Relaxed point defects in BeSiP2 (P-4m2)

Each is one defect in a periodic cell, named by the atoms that it adds and removes. Nearby atoms may have rearranged, and its site needn't be the most stable one. Unless it was free, the lattice is the bulk crystal's, which may come from another functional.

One interstitial H atom (Be3HP6Si3), relaxed in r2SCAN with the lattice free:
13
Lattice="3.654 3.6181 -0.0295 3.602 3.6281 5.1486 0.0295 -10.8839 -0.0212" pbc="T T T"
Be 3.226 -7.235 0.162
P 3.655 -1.838 1.026
P 3.598 -5.401 1.099
P 3.627 1.799 1.066
Si 1.834 -8.983 2.373
Si 1.841 -1.883 2.371
Si 1.783 -5.431 2.463
P 5.654 3.611 3.619
P 5.371 -3.634 3.791
P 5.399 0.011 3.801
H 4.294 3.608 4.086
Be 3.564 -3.631 5.004
Be 3.618 0.004 5.062
